Relaxed structures from a DFT study of these cases:
- an O vacancy with added NH near the interface of amorphous SiO2 on amorphous InGaZnO4
- an O vacancy near the interface of amorphous SiO2 on amorphous InGaZnO4

They can include metastable forms and reference structures, such as a clean host or a free molecule. Learned potentials proposed many of the starting structures, and made any amorphous part.

A periodic cell (Ga20HIn20NO149Si35Zn20, charge +3, net moment 1 μB), relaxed in r2SCAN:
246
Lattice="11 0 0 0 11 0 0 0 26.3236" pbc="T T T"
Si 9.34 10.079 0.093
O 4.758 10.278 0.071
O 7.647 9.975 0.192
O 9.827 0.535 0.449
O 6.764 1.895 0.466
Zn 8.897 2.123 0.499
Zn 0.475 5.803 0.515
O 1.567 7.483 0.493
O 4.673 3.733 0.603
Ga 6.288 0.15 0.722
O 2.166 2.509 0.725
O 2.102 10.409 0.816
In 5.407 5.8 0.899
O 9.574 6.031 0.968
O 6.627 7.483 1.135
O 10.025 9.034 1.161
In 8.621 7.577 1.83
Ga 0.919 8.747 1.843
Zn 3.019 3.882 1.948
O 9.114 3.276 2.049
In 1.896 1.011 2.17
O 1.104 4.765 2.15
O 6.023 10.815 2.494
O 4.287 5.438 2.666
Zn 4.596 9.406 2.652
Ga 10.732 3.64 2.781
O 2.716 8.475 2.813
O 10.986 7.522 3.077
Zn 7.851 2.491 3.193
O 6.008 2.871 3.217
O 0.706 10.257 3.154
O 0.49 2.062 3.327
O 3.486 10.958 3.351
O 3.157 2.571 3.461
O 8.136 8.556 3.604
Zn 3.663 7.016 3.725
Ga 5.529 4.547 3.767
O 6.991 5.666 3.84
Zn 0.839 5.95 3.798
Zn 7.442 10.323 3.777
In 5.016 1.233 4.017
O 8.522 0.93 4.101
Ga 2.236 9.832 4.12
O 5.112 8.274 4.263
O 10.385 4.57 4.423
In 10.601 0.635 4.575
In 9.936 8.225 4.729
Zn 6.833 7.452 4.78
O 2.39 6.174 4.951
Ga 2.491 2.195 5.146
In 8.423 4.955 5.218
O 6.248 10.944 5.268
O 1.65 0.57 5.439
O 4.758 4.623 5.449
O 7.29 3.254 5.685
O 2.568 9.05 5.708
O 9.996 9.995 5.719
O 8.584 6.949 5.795
O 4.169 1.851 5.934
Zn 5.071 9.406 5.928
O 0.172 7.138 6.108
In 7.893 1.231 6.221
O 10.071 1.9 6.228
Zn 10.829 3.689 6.204
Ga 3.12 4.974 6.242
O 1.825 3.563 6.298
Ga 1.907 7.535 6.493
Ga 5.642 3.547 6.713
O 6.183 8.014 6.918
O 9.415 4.794 7.226
In 2.022 10.515 7.271
O 3.128 6.432 7.422
Ga 9.918 6.679 7.411
O 6.117 1.872 7.542
O 4.221 10.164 7.542
Zn 9.889 9.927 7.634
Ga 4.501 0.988 7.684
O 6.448 4.923 7.821
O 7.854 10.69 7.844
O 3.963 3.936 7.876
Zn 5.196 6.637 7.935
Ga 7.411 8.837 8.006
Zn 10.435 1.713 8.212
O 9.149 8.196 8.209
O 1.582 8.645 8.193
O 2.737 1.298 8.357
O 8.561 2.214 8.383
Ga 2.367 3.109 8.436
Ga 7.978 3.974 8.408
O 0.276 10.991 8.401
O 0.289 6.207 8.731
O 0.545 3.278 8.842
Ga 7.028 1.197 9.121
In 2.166 7.052 9.42
O 4.36 7.588 9.484
O 5.113 0.653 9.621
Zn 4.971 4.014 9.704
Ga 10.735 4.754 9.651
O 8.84 4.888 9.832
O 6.856 8.83 9.787
In 4.78 9.587 9.772
O 6.685 3.099 9.896
Zn 0.887 9.714 9.987
O 3.192 3.18 10.252
O 5.867 5.566 10.705
O 2.83 10.167 10.718
O 7.639 0.559 10.761
In 3.058 1.19 10.764
O 3.06 5.831 10.827
Ga 7.61 5.786 10.797
O 10.316 10.445 10.876
In 8.407 9.631 10.954
O 1.338 8.122 11.18
Ga 4.575 6.761 11.275
O 9.391 7.506 11.251
O 0.387 4.973 11.374
Zn 2.265 4.253 11.563
In 7.491 2.397 11.675
O 9.512 2.528 11.691
Ga 10.515 0.961 11.89
O 1.189 1.741 11.934
N 8.426 6.924 12.022
O 4.733 8.512 12.004
In 0.261 6.895 12.481
Zn 10.499 3.846 12.688
In 2.666 9.039 12.704
O 3.612 1.292 12.823
O 5.94 2.748 12.915
O 7.617 9.434 12.918
O 4.453 5.897 13.186
O 5.934 0.141 13.433
O 9.858 0.104 13.479
Si 5.044 1.502 13.538
O 2.37 4.215 13.519
Ga 5.752 9.185 13.469
O 2.113 6.929 13.571
O 10.098 5.503 13.697
H 5.254 5.602 13.69
O 10.379 8.421 13.725
O 1.323 10.275 13.738
Zn 8.492 7.901 13.784
Zn 7.888 0.15 13.896
In 1.895 2.015 13.96
Si 3.009 5.645 14.015
O 10.808 2.702 14.23
Si 10.81 9.926 14.168
O 4.078 9.342 14.431
O 8.107 2.03 14.517
O 6.536 7.805 14.555
O 6.409 5.188 14.858
O 4.801 2.03 15.029
Si 9.54 2.519 15.201
In 6.439 3.213 15.258
Si 9.718 5.446 15.271
Si 6.895 6.573 15.537
O 8.566 6.595 15.505
O 3.428 5.624 15.575
O 9.027 4.015 15.681
O 10.4 10.036 15.746
O 2.037 1.965 15.941
Si 4.119 9.694 16.033
O 0.034 5.644 16.15
O 5.49 10.546 16.25
O 9.894 1.552 16.426
O 2.832 10.509 16.532
O 7.975 10.825 16.506
Si 9.594 10.99 16.763
O 4.308 8.368 16.916
O 6.441 6.794 17.048
Si 2.466 0.988 17.123
O 4.61 3.835 17.069
Si 3.529 5.079 17.099
Si 6.559 0.201 17.239
O 6.34 1.867 17.279
O 2.041 4.703 17.606
Si 0.575 5.417 17.661
Si 5.168 7.396 17.869
O 3.787 1.482 17.968
Si 4.972 2.542 17.999
O 4.177 6.142 18.13
O 1.297 0.889 18.227
O 0.677 6.911 18.265
O 9.982 10.674 18.278
O 10.532 4.498 18.483
O 6.454 10.676 18.749
Si 10.978 0.668 19.117
O 5.803 8.142 19.16
O 10.104 2.014 19.325
O 5.411 3.029 19.46
O 2.653 8.129 19.566
Si 1.233 7.358 19.709
Si 10.337 3.538 19.783
Si 5.891 9.626 19.864
O 4.367 9.959 20.294
O 3.162 3.935 20.41
O 0.372 0.014 20.519
O 0.229 8.37 20.472
O 1.46 6.013 20.561
O 0.681 3.52 20.656
Si 4.733 3.803 20.715
O 9.103 4.077 20.697
O 5.298 5.313 20.864
Si 3.378 8.811 20.855
Si 1.828 4.54 21.083
O 6.758 9.733 21.207
Si 0.669 9.672 21.356
O 4.13 7.636 21.686
O 2.237 9.523 21.741
O 4.973 2.973 22.069
Si 5.062 6.375 22.068
Si 8.836 3.933 22.291
O 6.529 6.922 22.402
O 7.553 3.003 22.557
O 1.976 4.657 22.678
O 10.879 9.749 22.736
Si 6.792 10.326 22.743
O 6.104 0.787 22.84
O 8.94 7.997 22.844
Si 6.134 2.378 23.023
O 10.202 3.396 22.966
O 8.374 10.567 23.045
O 8.566 5.37 23.052
Si 7.887 6.852 23.23
O 4.406 5.555 23.329
Si 9.465 9.437 23.399
O 6.125 9.33 23.805
Si 2.954 5.043 23.89
Si 10.603 3.422 24.538
O 5.797 2.802 24.556
O 2.369 6.337 24.692
O 0.768 2.338 24.806
O 3.006 3.696 24.808
O 7.594 6.908 24.836
O 9.696 9.412 24.989
O 3.012 0.913 25.145
O 10.924 4.909 25.147
O 2.843 9.082 25.06
O 9.148 3.152 25.257
Si 2.271 2.364 25.425
In 8.725 5.238 25.615
In 6.194 8.443 25.611
Si 2.763 7.565 25.675
Si 3.158 10.459 25.893
Si 5.973 3.192 26.113
O 4.315 7.267 26.154
O 6.892 4.539 26.31

A periodic cell (Ga20HIn20NO149Si35Zn20, charge +1, net moment 1 μB), relaxed in r2SCAN:
246
Lattice="11 0 0 0 11 0 0 0 26.3236" pbc="T T T"
Si 9.318 10.098 0.113
O 4.733 10.294 0.094
O 7.625 9.983 0.183
O 6.717 1.906 0.393
O 9.764 0.565 0.472
O 1.556 7.479 0.514
Zn 8.834 2.164 0.605
O 4.639 3.768 0.567
Zn 0.461 5.789 0.574
Ga 6.276 0.172 0.718
O 2.156 2.513 0.723
O 2.074 10.424 0.808
In 5.413 5.812 0.924
O 9.558 6.025 1
O 6.656 7.48 1.156
O 10.008 9.046 1.171
In 8.649 7.577 1.904
Ga 0.923 8.743 1.88
Zn 3.013 3.889 1.959
In 1.888 1.016 2.185
O 9.061 3.244 2.186
O 1.08 4.749 2.194
O 6.058 10.818 2.486
O 4.312 5.427 2.678
Zn 4.615 9.406 2.653
O 2.711 8.474 2.819
Ga 10.703 3.633 2.861
O 10.971 7.498 3.086
O 0.729 10.264 3.147
O 6.019 2.872 3.162
O 3.508 10.953 3.311
O 0.481 2.049 3.353
O 3.163 2.558 3.435
Zn 7.872 2.505 3.473
Zn 3.677 7.018 3.727
O 8.18 8.567 3.676
Ga 5.568 4.538 3.778
Zn 7.415 10.31 3.831
O 7.026 5.661 3.91
Zn 0.823 5.931 3.882
In 5.032 1.238 3.986
Ga 2.256 9.853 4.135
O 8.568 0.842 4.224
O 5.141 8.26 4.22
O 10.373 4.558 4.496
In 10.65 0.619 4.647
Zn 6.848 7.444 4.837
In 9.986 8.197 4.793
O 2.432 6.166 4.943
Ga 2.546 2.226 5.149
O 6.183 10.931 5.259
O 1.754 0.575 5.404
O 4.784 4.601 5.447
In 8.412 4.963 5.363
O 7.309 3.17 5.578
O 2.658 9.037 5.697
O 10.521 9.874 5.792
O 4.248 1.91 5.917
O 8.625 6.974 5.862
Zn 5.046 9.376 5.915
O 0.233 7.031 6.12
In 7.926 1.224 6.332
O 10.117 1.871 6.3
O 1.861 3.58 6.253
Zn 10.867 3.669 6.301
Ga 3.16 4.969 6.259
Ga 1.952 7.534 6.496
Ga 5.648 3.501 6.716
O 6.21 7.976 6.861
In 1.998 10.501 7.249
O 9.45 4.784 7.29
O 3.19 6.433 7.406
Ga 10.015 6.638 7.49
O 4.252 10.157 7.549
Ga 4.513 0.979 7.649
O 6.149 1.827 7.583
O 8.091 10.523 7.561
O 6.546 4.923 7.665
Zn 9.981 9.866 7.66
O 3.998 3.93 7.903
Ga 7.497 8.785 7.906
Zn 5.341 6.585 7.985
O 1.634 8.607 8.177
O 2.763 1.269 8.261
Zn 10.391 1.678 8.309
O 9.217 8.125 8.293
O 8.515 2.23 8.436
Ga 2.425 3.055 8.485
O 0.32 10.988 8.468
Ga 7.962 4.047 8.575
O 0.587 3.245 8.764
O 0.404 6.14 8.754
Ga 6.893 1.394 9.337
In 2.296 6.956 9.397
O 4.401 7.614 9.435
O 6.833 9.001 9.629
O 5.08 0.695 9.666
Ga 10.789 4.673 9.654
In 4.773 9.613 9.702
O 6.648 3.235 9.888
Zn 4.92 4.173 9.864
O 8.953 4.894 9.921
Zn 0.94 9.622 9.948
O 3.185 3.075 10.277
O 3.472 5.617 10.629
O 6.26 5.911 10.582
O 2.851 10.111 10.718
O 7.72 0.633 10.826
O 10.308 10.225 10.846
In 3.16 1.129 10.895
In 8.36 9.525 10.918
O 1.407 8 11.094
Ga 4.81 6.81 11.203
O 0.558 4.949 11.322
Ga 7.959 5.803 11.266
O 9.786 2.478 11.425
Zn 2.427 4.274 11.586
O 8.995 7.283 11.65
Ga 10.534 0.828 11.726
In 7.737 2.643 11.683
O 1.252 1.493 11.913
O 4.763 8.532 11.992
In 0.169 6.875 12.341
O 5.785 2.462 12.441
Zn 10.695 3.749 12.608
N 7.67 4.574 12.702
In 2.684 8.96 12.704
O 7.605 9.366 12.892
O 3.611 1.052 12.998
O 4.549 5.964 13.177
O 9.89 0.054 13.379
Si 5.104 1.447 13.52
O 2.486 4.273 13.477
O 2.12 6.953 13.468
Ga 5.75 9.153 13.499
O 5.941 0.044 13.572
O 10.223 5.446 13.622
Zn 8.542 7.8 13.553
Zn 7.896 0.171 13.695
H 5.212 6.427 13.738
O 10.443 8.386 13.682
O 1.338 10.257 13.796
In 1.78 1.557 13.975
Si 3.05 5.703 13.973
Si 10.787 9.891 14.14
O 8.181 2.062 14.182
O 10.874 2.623 14.165
O 6.46 7.564 14.332
In 6.568 3.672 14.381
O 4.061 9.204 14.488
O 5.162 2.269 14.889
Si 9.522 2.501 15.038
Si 9.756 5.436 15.166
O 8.601 6.615 15.315
O 9.063 4.006 15.522
O 3.404 5.754 15.545
O 6.311 5.223 15.617
Si 6.949 6.665 15.612
O 10.315 10.022 15.696
O 2.107 1.932 15.902
O 10.998 5.686 16.138
Si 4.058 9.656 16.071
O 9.784 1.538 16.294
O 5.389 10.555 16.264
O 2.74 10.469 16.504
O 7.889 10.793 16.497
Si 9.493 10.991 16.698
O 4.35 3.729 17.029
Si 3.577 5.132 17.037
O 6.65 7.395 17.012
Si 2.459 0.964 17.119
O 4.222 8.414 17.075
Si 6.485 0.191 17.249
O 6.29 1.796 17.386
O 2.073 4.962 17.639
Si 0.552 5.508 17.645
Si 4.924 2.527 17.924
Si 5.269 7.483 17.879
O 3.769 1.399 17.985
O 4.478 6.085 18.001
O 1.249 0.919 18.186
O 9.931 10.715 18.214
O 0.513 6.995 18.288
O 10.572 4.518 18.474
O 6.428 10.556 18.735
Si 10.926 0.695 19.058
O 10.069 2.049 19.287
O 5.758 8.08 19.308
O 5.316 3.1 19.391
O 2.567 8.076 19.603
Si 1.106 7.382 19.73
Si 10.339 3.56 19.762
Si 5.846 9.605 19.902
O 4.309 9.934 20.308
O 3.122 4.08 20.422
O 0.318 0.046 20.471
O 0.132 8.419 20.495
O 1.265 6.028 20.587
O 0.666 3.498 20.671
Si 4.698 3.863 20.658
O 9.115 4.107 20.693
O 5.313 5.351 20.87
Si 3.311 8.794 20.861
Si 1.758 4.585 21.095
Si 0.605 9.727 21.343
O 6.694 9.773 21.257
O 4.049 7.631 21.728
O 2.171 9.543 21.726
O 4.939 3 22.003
Si 5.028 6.392 22.075
Si 8.814 3.965 22.278
O 6.478 6.973 22.447
O 7.52 3.043 22.525
O 1.914 4.709 22.691
O 10.816 9.841 22.724
Si 6.732 10.369 22.784
O 6.055 0.836 22.867
O 8.902 8.048 22.856
Si 6.088 2.435 22.985
O 10.148 3.413 23.004
O 8.542 5.412 23.021
O 8.314 10.61 23.094
Si 7.86 6.885 23.233
O 4.377 5.544 23.323
Si 9.424 9.491 23.416
Si 2.925 5.046 23.891
O 6.068 9.38 23.855
O 5.755 2.897 24.508
Si 10.565 3.428 24.575
O 2.373 6.332 24.726
O 0.732 2.338 24.818
O 2.969 3.682 24.781
O 7.592 6.927 24.844
O 9.694 9.452 25
O 2.986 0.912 25.134
O 2.832 9.078 25.076
O 10.905 4.918 25.172
O 9.129 3.163 25.327
Si 2.242 2.361 25.425
In 8.711 5.263 25.638
In 6.197 8.454 25.644
Si 2.758 7.566 25.705
Si 3.14 10.464 25.901
Si 5.939 3.223 26.08
O 4.314 7.284 26.188
O 6.876 4.556 26.308

A periodic cell (Ga20HIn20NO149Si35Zn20), relaxed in r2SCAN:
246
Lattice="11 0 0 0 11 0 0 0 26.3236" pbc="T T T"
Si 9.32 10.079 0.112
O 4.747 10.29 0.054
O 7.628 9.981 0.163
O 6.723 1.904 0.397
O 9.773 0.549 0.452
O 1.54 7.483 0.509
Zn 8.837 2.139 0.624
O 4.64 3.77 0.571
Zn 0.469 5.782 0.577
Ga 6.277 0.168 0.7
O 2.156 2.514 0.705
O 2.089 10.442 0.782
In 5.413 5.808 0.948
O 9.567 6.014 1.008
O 6.674 7.461 1.155
O 9.995 9.028 1.175
In 8.658 7.552 1.938
Ga 0.891 8.72 1.9
Zn 2.99 3.892 1.956
In 1.866 1.017 2.163
O 9.023 3.259 2.17
O 1.066 4.752 2.195
O 6.038 10.808 2.457
Zn 4.585 9.402 2.636
O 4.274 5.429 2.672
Ga 10.668 3.647 2.847
O 2.66 8.467 2.812
O 5.979 2.886 3.128
O 10.922 7.487 3.103
O 0.7 10.266 3.109
O 0.43 2.046 3.297
O 3.488 10.936 3.278
O 3.123 2.531 3.385
Zn 7.837 2.545 3.482
Zn 3.628 7.016 3.728
O 8.165 8.581 3.673
Ga 5.538 4.543 3.777
Zn 7.386 10.316 3.818
In 5 1.24 3.946
O 6.995 5.676 3.873
Zn 0.792 5.922 3.908
Ga 2.22 9.87 4.124
O 8.543 0.851 4.192
O 5.102 8.252 4.178
O 10.32 4.581 4.465
In 10.626 0.622 4.614
Zn 6.806 7.455 4.812
In 9.956 8.199 4.826
O 2.394 6.189 4.959
Ga 2.507 2.235 5.115
O 6.132 10.923 5.212
O 1.734 0.565 5.336
O 4.737 4.625 5.431
In 8.373 5.004 5.362
O 7.294 3.195 5.513
O 2.61 9.032 5.677
O 4.215 1.933 5.847
O 10.562 9.877 5.781
O 8.559 7.015 5.862
Zn 4.997 9.376 5.872
O 1.79 3.618 6.114
O 0.198 7.033 6.158
In 7.932 1.255 6.292
O 10.122 1.864 6.275
Zn 10.832 3.673 6.281
Ga 3.105 4.955 6.276
Ga 1.928 7.54 6.513
Ga 5.591 3.516 6.694
O 6.141 7.959 6.814
O 9.438 4.805 7.25
In 1.924 10.504 7.212
O 3.158 6.433 7.42
O 8.074 10.484 7.429
O 6.103 1.818 7.464
O 4.2 10.145 7.493
Ga 4.45 0.973 7.572
O 6.519 4.945 7.593
Ga 10.02 6.631 7.555
Zn 9.957 9.879 7.641
Ga 7.466 8.758 7.82
O 3.924 3.927 7.873
Zn 5.271 6.581 7.962
O 2.696 1.293 8.097
O 1.631 8.617 8.193
Zn 10.364 1.698 8.332
O 8.474 2.25 8.32
O 9.193 8.139 8.289
Ga 7.923 4.063 8.519
O 0.277 10.992 8.466
Ga 2.425 3.014 8.582
O 0.582 3.259 8.768
O 0.383 6.126 8.81
Ga 6.812 1.406 9.193
In 2.273 6.964 9.433
O 5.02 0.704 9.531
O 4.39 7.584 9.474
O 6.803 8.997 9.534
In 4.741 9.609 9.63
Ga 10.744 4.647 9.698
O 6.598 3.231 9.776
O 8.905 4.912 9.843
Zn 4.901 4.187 10.002
Zn 1.004 9.692 10.002
O 3.202 3.062 10.322
O 7.679 0.604 10.587
O 3.382 5.631 10.729
O 6.184 5.808 10.69
In 8.399 9.591 10.729
O 2.927 10.178 10.771
O 10.368 10.257 10.899
In 3.435 1.169 11.149
O 1.411 8.021 11.118
O 9.768 2.362 11.325
Ga 7.925 5.661 11.323
Ga 4.778 6.796 11.274
O 0.397 4.906 11.407
In 7.641 2.507 11.556
Zn 2.235 4.243 11.564
O 8.948 7.191 11.635
Ga 10.688 0.868 11.803
O 1.394 1.571 11.976
O 4.781 8.517 12.046
O 5.565 2.07 12.063
In 0.135 6.883 12.362
Zn 10.054 3.891 12.619
N 8.021 4.293 12.609
O 7.576 9.526 12.644
In 2.715 8.925 12.741
O 3.609 1.047 13.315
O 4.526 5.942 13.26
O 9.994 0.091 13.432
Zn 8.515 7.971 13.395
Si 5.168 1.483 13.531
O 2.499 4.191 13.49
O 2.111 6.876 13.454
Ga 5.796 9.239 13.497
Zn 7.997 0.159 13.671
O 10.369 8.405 13.67
O 6.017 0.1 13.781
O 10.266 5.587 13.78
O 1.391 10.103 13.8
H 5.253 5.891 13.946
In 1.879 2.11 13.992
Si 3.034 5.652 13.992
O 10.84 2.761 14.123
Si 10.849 9.873 14.152
O 8.245 1.971 14.323
In 6.967 3.81 14.364
O 6.851 7.97 14.477
O 4.14 9.191 14.529
O 5.391 2.578 14.668
Si 9.59 2.485 15.092
O 6.242 5.528 15.198
Si 9.797 5.463 15.293
O 9.053 3.997 15.577
O 3.311 5.683 15.584
Si 7.052 6.835 15.634
O 8.667 6.575 15.658
O 10.364 9.993 15.716
O 2.124 2.099 15.982
Si 4.087 9.711 16.081
O 0.095 5.558 16.22
O 9.934 1.527 16.338
O 5.434 10.57 16.343
O 2.791 10.585 16.465
O 7.97 10.812 16.589
Si 9.583 10.98 16.721
O 4.496 3.783 17.027
Si 2.499 1.056 17.12
Si 3.582 5.104 17.07
O 6.584 7.376 17.067
O 4.171 8.476 17.117
Si 6.552 0.205 17.294
O 6.351 1.816 17.391
O 2.124 4.845 17.75
Si 0.62 5.44 17.725
Si 5.002 2.558 17.937
Si 5.203 7.52 17.903
O 3.819 1.467 17.991
O 4.414 6.122 18.026
O 1.322 0.961 18.226
O 10.036 10.689 18.236
O 0.61 6.954 18.312
O 10.594 4.507 18.561
O 6.456 10.598 18.796
Si 0 0.688 19.079
O 10.108 2.017 19.338
O 5.714 8.114 19.331
O 5.38 3.119 19.414
O 2.62 8.094 19.649
Si 10.357 3.527 19.821
Si 1.172 7.371 19.756
Si 5.855 9.629 19.933
O 3.139 4.014 20.443
O 4.331 9.974 20.386
O 0.399 0.033 20.49
O 0.18 8.398 20.515
O 1.34 6.016 20.61
O 0.677 3.488 20.74
Si 4.719 3.849 20.678
O 9.111 4.066 20.725
O 5.294 5.351 20.89
Si 3.348 8.809 20.917
Si 1.794 4.563 21.12
O 6.725 9.755 21.279
Si 0.64 9.711 21.366
O 4.082 7.642 21.781
O 2.194 9.523 21.791
O 4.963 2.984 22.02
Si 5.049 6.391 22.104
Si 8.82 3.94 22.311
O 6.513 6.95 22.443
O 7.531 3.017 22.567
O 1.955 4.709 22.711
O 10.821 9.838 22.727
Si 6.745 10.346 22.805
O 6.062 0.812 22.892
O 8.927 8.029 22.859
Si 6.096 2.411 23.012
O 10.158 3.391 23.024
O 8.558 5.392 23.043
O 8.323 10.592 23.127
Si 7.884 6.87 23.247
O 4.413 5.545 23.361
Si 9.439 9.472 23.427
Si 2.956 5.046 23.916
O 6.075 9.344 23.858
O 5.748 2.877 24.526
Si 10.578 3.415 24.593
O 2.39 6.328 24.743
O 0.751 2.328 24.806
O 2.993 3.676 24.787
O 7.611 6.92 24.853
O 9.715 9.421 25.007
O 3.007 0.913 25.107
O 2.837 9.072 25.067
O 10.919 4.908 25.177
O 9.146 3.151 25.349
Si 2.258 2.354 25.417
In 8.717 5.247 25.659
Si 2.759 7.571 25.72
In 6.203 8.441 25.659
Si 3.15 10.467 25.882
Si 5.939 3.22 26.094
O 4.31 7.291 26.218
O 6.872 4.556 26.303

A periodic cell (Ga20HIn20NO149Si35Zn20, charge +4, net moment 2 μB), relaxed in HSE06:
246
Lattice="11 0 0 0 11 0 0 0 26.3236" pbc="T T T"
O 6.897 4.533 0.005
Si 9.331 10.06 0.07
O 4.71 10.285 0.121
O 7.638 9.966 0.187
O 9.823 0.511 0.414
O 6.754 1.889 0.446
Zn 8.904 2.105 0.426
Zn 0.469 5.806 0.514
O 1.592 7.466 0.497
O 4.674 3.735 0.586
Ga 6.273 0.144 0.691
O 2.144 2.479 0.705
O 2.054 10.382 0.787
In 5.421 5.794 0.891
O 9.57 6.013 1.001
O 6.682 7.445 1.099
O 10.025 9.023 1.139
In 8.646 7.588 1.834
Ga 0.937 8.761 1.816
Zn 3.034 3.862 1.906
O 9.176 3.175 2.039
In 1.841 0.989 2.131
O 1.103 4.742 2.156
O 6.023 10.856 2.476
Zn 4.554 9.46 2.586
O 4.336 5.444 2.664
Ga 10.751 3.615 2.802
O 2.703 8.5 2.807
O 0.01 7.519 3.064
O 0.701 10.288 3.116
Zn 7.894 2.409 3.158
O 6.085 2.884 3.302
O 3.448 10.997 3.306
O 0.553 2.075 3.421
O 3.203 2.612 3.432
O 8.182 8.578 3.62
Zn 3.684 7.041 3.685
Ga 5.544 4.556 3.788
Zn 0.861 5.937 3.779
Zn 7.392 10.323 3.78
O 7.005 5.671 3.886
In 4.984 1.264 3.962
Ga 2.216 9.86 4.104
O 8.541 0.884 4.171
O 5.127 8.316 4.186
O 10.364 4.537 4.442
In 10.604 0.622 4.621
Zn 6.841 7.475 4.741
In 9.984 8.188 4.721
O 2.422 6.183 4.93
Ga 2.456 2.219 5.068
In 8.435 4.975 5.23
O 6.186 10.998 5.244
O 1.669 0.584 5.415
O 4.777 4.649 5.475
O 2.615 9.073 5.682
O 10.456 9.867 5.733
O 7.313 3.312 5.848
O 8.639 6.962 5.808
O 4.143 1.891 5.872
Zn 5.04 9.427 5.865
O 0.228 7.067 6.116
Zn 10.796 3.63 6.219
Ga 3.112 4.962 6.221
In 7.824 1.25 6.255
O 10.014 1.854 6.308
O 1.801 3.565 6.264
Ga 1.95 7.549 6.442
Ga 5.626 3.587 6.76
O 6.202 8.023 6.814
In 1.916 10.508 7.22
O 9.418 4.824 7.271
O 3.181 6.448 7.383
Ga 9.985 6.67 7.42
Ga 4.403 1.009 7.546
O 4.233 10.18 7.527
O 8.059 10.564 7.539
O 6.03 1.871 7.582
Zn 9.924 9.853 7.575
O 3.889 3.912 7.862
O 6.381 4.958 7.92
Zn 5.232 6.684 7.853
Ga 7.459 8.834 7.87
O 1.642 8.631 8.174
O 2.675 1.256 8.255
Zn 10.268 1.653 8.298
O 9.146 8.096 8.287
Ga 2.288 3.041 8.373
Ga 7.988 4.1 8.416
O 8.409 2.3 8.515
O 0.228 10.957 8.467
O 0.472 3.23 8.803
O 0.387 6.187 8.784
Ga 6.727 1.523 9.301
In 2.32 7.004 9.347
O 4.437 7.646 9.451
Ga 10.785 4.718 9.636
O 6.827 9.009 9.622
In 4.729 9.666 9.64
O 4.962 0.731 9.679
Zn 4.782 4.167 9.706
O 8.919 4.879 9.907
Zn 0.899 9.661 9.944
O 6.468 3.261 10.057
O 2.994 3.114 10.214
O 3.533 5.639 10.585
O 2.785 10.178 10.747
O 7.516 0.727 10.767
In 3.083 1.18 10.803
Ga 8.094 6.251 10.769
In 8.296 9.812 10.806
O 6.398 5.985 11.005
O 10.296 10.3 10.952
O 1.465 8.004 11.073
Ga 4.838 6.85 11.209
O 0.45 4.96 11.413
Zn 2.427 4.379 11.537
O 9.178 7.38 11.598
O 9.569 2.332 11.718
In 7.582 2.617 11.694
Ga 10.546 0.763 12.017
O 4.732 8.551 12.001
O 1.145 1.71 12.147
In 0.209 6.951 12.295
Zn 10.906 3.451 12.497
In 2.71 8.961 12.685
O 3.662 1.366 12.832
O 7.57 9.511 12.756
O 6.052 2.743 13.003
O 8.672 4.986 13.091
O 4.467 5.942 13.19
Zn 8.514 7.984 13.436
Ga 5.776 9.192 13.449
O 5.934 0.138 13.529
O 2.437 4.217 13.476
O 2.071 6.862 13.466
Si 5.096 1.526 13.565
O 9.887 10.955 13.597
H 5.258 5.621 13.676
O 1.319 10.051 13.747
N 9.655 5.3 13.752
O 10.388 8.242 13.789
Zn 7.898 0.175 13.867
Si 3.029 5.663 14.001
In 2.039 2.11 14.075
O 10.832 2.827 14.321
O 6.775 7.712 14.335
Si 10.831 9.749 14.26
O 4.153 9.246 14.467
O 8.161 2.019 14.556
O 4.792 2.068 15.039
O 6.409 5.185 14.98
Si 9.587 2.455 15.261
In 6.471 3.198 15.301
Si 6.923 6.608 15.528
Si 9.594 5.325 15.609
O 3.401 5.632 15.563
O 8.549 6.502 15.809
O 10.398 9.84 15.824
O 9.003 3.865 15.948
O 2.034 2.113 16.039
Si 4.115 9.731 16.037
O 0.06 5.564 16.136
O 5.523 10.505 16.292
O 10.013 1.39 16.366
O 2.852 10.659 16.353
O 7.998 10.801 16.577
Si 9.624 10.874 16.797
O 6.323 7.113 16.898
O 4.105 8.489 17.045
Si 2.486 1.043 17.134
O 4.626 3.837 17.074
Si 3.567 5.091 17.087
Si 6.576 0.189 17.283
O 6.347 1.859 17.283
O 2.089 4.723 17.619
Si 0.627 5.41 17.68
Si 5.088 7.511 17.864
O 3.808 1.487 17.99
Si 4.989 2.549 18.013
O 4.231 6.163 18.085
O 1.338 0.816 18.226
O 0.684 6.917 18.242
O 10.021 10.616 18.315
O 10.573 4.492 18.477
O 6.434 10.708 18.799
Si 0.016 0.634 19.119
O 5.773 8.18 19.165
O 10.157 1.996 19.264
O 5.423 3.049 19.462
O 2.647 8.099 19.594
Si 1.216 7.354 19.708
Si 10.368 3.507 19.765
Si 5.863 9.646 19.898
O 4.338 9.956 20.329
O 3.173 3.965 20.421
O 0.403 0.017 20.535
O 1.404 5.987 20.531
O 0.218 8.375 20.459
O 0.703 3.491 20.647
Si 4.742 3.813 20.723
O 9.113 4.019 20.651
O 5.319 5.314 20.875
Si 3.365 8.791 20.881
Si 1.823 4.538 21.082
O 6.729 9.736 21.237
Si 0.664 9.663 21.364
O 4.117 7.617 21.703
O 2.22 9.487 21.767
O 4.979 2.963 22.059
Si 5.059 6.366 22.079
Si 8.837 3.917 22.246
O 6.506 6.937 22.434
O 7.559 2.988 22.528
O 1.962 4.678 22.673
O 10.862 9.747 22.732
O 8.927 7.997 22.809
Si 6.782 10.331 22.767
O 6.1 0.791 22.866
O 10.2 3.403 22.939
O 8.566 5.37 22.946
Si 6.142 2.382 23.015
O 8.365 10.564 23.049
Si 7.901 6.831 23.19
O 4.399 5.528 23.324
Si 9.449 9.426 23.385
O 6.118 9.354 23.846
Si 2.952 5.021 23.887
O 5.815 2.83 24.541
Si 10.587 3.443 24.51
O 2.392 6.301 24.719
O 0.737 2.349 24.798
O 2.99 3.66 24.785
O 7.638 6.869 24.803
O 9.667 9.375 24.975
O 2.97 0.884 25.127
O 10.899 4.922 25.136
O 2.852 9.055 25.056
O 9.131 3.179 25.223
Si 2.241 2.339 25.402
In 8.728 5.243 25.643
In 6.248 8.397 25.593
Si 2.786 7.545 25.679
Si 3.132 10.438 25.883
Si 5.976 3.195 26.101
O 4.342 7.262 26.157
